Relaxed structures: Pm-3m Rb3AuO(110) on F-43m GaAs(110)

1 cell of Rb3AuO(110) on 2 of GaAs(110), with [001] along [001]; the film is strained by +3.4% and +3.4% in the plane and −2.3% along its normal. The learned potential PET-MAD placed the film on the substrate, for up to three pairs of terminations. DFT then relaxed up to 6 Å on each side of the interface, with the rest of the substrate held and the rest of the film rigid, and the same atoms of each slab alone.

The interface (24 As, 6 Au, 24 Ga, 6 O and 18 Rb atoms), relaxed in r2SCAN+rVV10:
78
Lattice="0 5.6497 0 -7.9899 0 0 0 0 60.48" pbc="T T F"
As -4.003 1.229 7.109
As -0.008 1.229 7.109
Ga -6 2.421 7.779
Ga -2.005 2.421 7.779
Ga -3.996 0.015 9.263
Ga -0.001 0.015 9.263
As -5.995 4.246 9.363
As -2 4.246 9.363
As -3.996 1.387 11.329
As -0.001 1.387 11.329
Ga -5.992 2.811 11.36
Ga -1.998 2.811 11.36
Ga -3.995 0 13.342
Ga 0 0 13.342
As -5.992 4.237 13.342
As -1.998 4.237 13.342
As -3.995 1.412 15.339
As 0 1.412 15.339
Ga -5.992 2.825 15.339
Ga -1.998 2.825 15.339
Ga -3.995 0 17.337
Ga 0 0 17.337
As -5.992 4.237 17.337
As -1.998 4.237 17.337
As -3.995 1.412 19.334
As 0 1.412 19.334
Ga -5.992 2.825 19.334
Ga -1.998 2.825 19.334
Ga -3.995 0 21.332
Ga 0 0 21.332
As -5.992 4.237 21.332
As -1.998 4.237 21.332
As -3.995 1.412 23.329
As 0 1.412 23.329
Ga -5.992 2.825 23.329
Ga -1.998 2.825 23.329
Ga -3.999 5.636 25.313
Ga 0 5.638 25.313
As -5.995 4.218 25.358
As -1.999 4.22 25.352
As -7.989 1.422 27.316
As -4.006 1.421 27.313
Ga -2.009 2.845 27.4
Ga -5.991 2.858 27.422
Ga -7.959 5.224 28.856
Ga -4.038 5.281 28.92
As -2.009 4.099 29.53
As -6 4.043 29.604
Rb -1.38 1.323 31.64
Rb -3.905 4.059 32.818
O -3.474 1.219 33.1
Au -7.944 4.119 33.352
Rb -5.876 1.252 34.477
Rb -1.797 1.245 35.164
O -7.488 1.258 36.787
Rb -7.488 4.083 36.787
Au -3.493 4.083 36.787
Rb -5.49 1.258 38.673
Rb -1.495 1.258 38.673
O -3.493 1.258 40.559
Au -7.488 4.083 40.559
Rb -3.493 4.083 40.559
Rb -5.49 1.258 42.445
Rb -1.495 1.258 42.445
O -7.488 1.258 44.331
Rb -7.488 4.083 44.331
Au -3.493 4.083 44.331
Rb -5.49 1.258 46.217
Rb -1.495 1.258 46.217
O -3.493 1.258 48.103
Au -7.488 4.083 48.103
Rb -3.493 4.083 48.103
Rb -5.757 1.259 49.7
Rb -1.79 1.265 50.307
Au -3.853 4.096 51.681
O -7.418 1.258 51.83
Rb -7.897 4.089 51.828
Rb -5.393 1.262 53.311

The strained slab of Pm-3m Rb3AuO(110) alone (6 Au, 6 O and 18 Rb atoms), relaxed in r2SCAN+rVV10:
30
Lattice="0 5.6497 0 -7.9899 0 0 0 0 35.84" pbc="T T F"
Rb -1.5 1.303 7.032
O -3.474 1.292 8.579
Rb -3.905 4.118 8.627
Au -7.947 4.132 8.692
Rb -5.89 1.294 10.021
Rb -1.808 1.265 10.704
O -7.501 1.27 12.283
Rb -7.501 4.095 12.283
Au -3.506 4.095 12.283
Rb -5.503 1.27 14.169
Rb -1.508 1.27 14.169
O -3.506 1.27 16.055
Au -7.501 4.095 16.055
Rb -3.506 4.095 16.055
Rb -5.503 1.27 17.942
Rb -1.508 1.27 17.942
O -7.501 1.27 19.828
Rb -7.501 4.095 19.828
Au -3.506 4.095 19.828
Rb -5.503 1.27 21.714
Rb -1.508 1.27 21.714
O -3.506 1.27 23.6
Au -7.501 4.095 23.6
Rb -3.506 4.095 23.6
Rb -5.769 1.271 25.196
Rb -1.803 1.277 25.804
Au -3.866 4.108 27.178
O -7.431 1.27 27.326
Rb -7.91 4.101 27.324
Rb -5.406 1.274 28.808
